Tetragonal LaRh2B2O from first principles

This crystal was derived from LaRh2B2N (I4/mmm; itself a constructed crystal) by replacing N by O.

How was it computed?
Our DFT code relaxed the cell in r2SCAN, with our DFT code's soft PAW datasets, plane waves to 500 eV, Gaussian smearing of 0.1 eV. A copy was also relaxed with the hybrid HSE06 (our DFT code), PBEsol (our DFT code) and the machine-learned potential MACE-MPA-0.

Computing times, on virtual CPUs of a shared AMD EPYC server
Method | k-points | One run
r2SCAN (our DFT code) | 9×9×9 | 38 s on 1 CPU
PBEsol (our DFT code) | 9×9×9 | 18 s on 1 CPU
r2SCAN-L (VASP) | 9×9×9 | not given
r2SCAN+D3(BJ)-ATM (our DFT code) | 9×9×9 | 21 s on 1 CPU
HSE06 (our DFT code) | 7×7×7 | 42 s on 2 CPUs
MACE-MPA-0 | n/a | under 1 s on 1 CPU
One run is the wall time to compute the 6-atom cell from scratch, at fixed geometry with those k-points, plus any analysis of its bands, orbitals and charges, which differs between methods.

HSE06 tends to make a metal's bands too wide and its moments too large, so a GGA is often nearer to measurement. The density of states is a broadened average over interpolated bands, and can be 20% or more from the value at the Fermi level itself.

Where are the atoms?
The crystal is tetragonal (I4/mmm). Its primitive cell in POSCAR format:
LaRh2B2O
1.0
0 -3.8855 0
-3.8855 0 0
1.9428 -1.9428 -5.0375
B O Rh La
2 1 2 1
Direct
0.3474 0.6526 0.3053
0.6526 0.3474 0.6947
0.5 0.5 0
0.75 0.75 0.5
0.25 0.25 0.5
0 0 0

What does the calculation predict?
Property | r2SCAN | HSE06 | PBEsol | MACE-MPA-0
Formation energy (eV/atom) | −1.292 | −1.328 | −1.252 | −1.313
Volume per atom (Å³) | 12.68 | 12.47 | 12.41 | 12.65
Bulk modulus (GPa) | n/a | 210 | 207 | 193
Density of states at E_F (states/eV per atom) | 0.34 | 0.28 | 0.36 | n/a
Shear modulus (GPa) | n/a | 104 | 97 | 80
Debye temperature from elasticity (K) | n/a | 501 | 484 | 443
Highest phonon at Γ (cm⁻¹) | 605 | 636 | 666 | 629

It has no band gap in r2SCAN. It has none in HSE06 either.

What is known of its stability?
At 0 K, r2SCAN finds no imaginary vibration at the zone centre.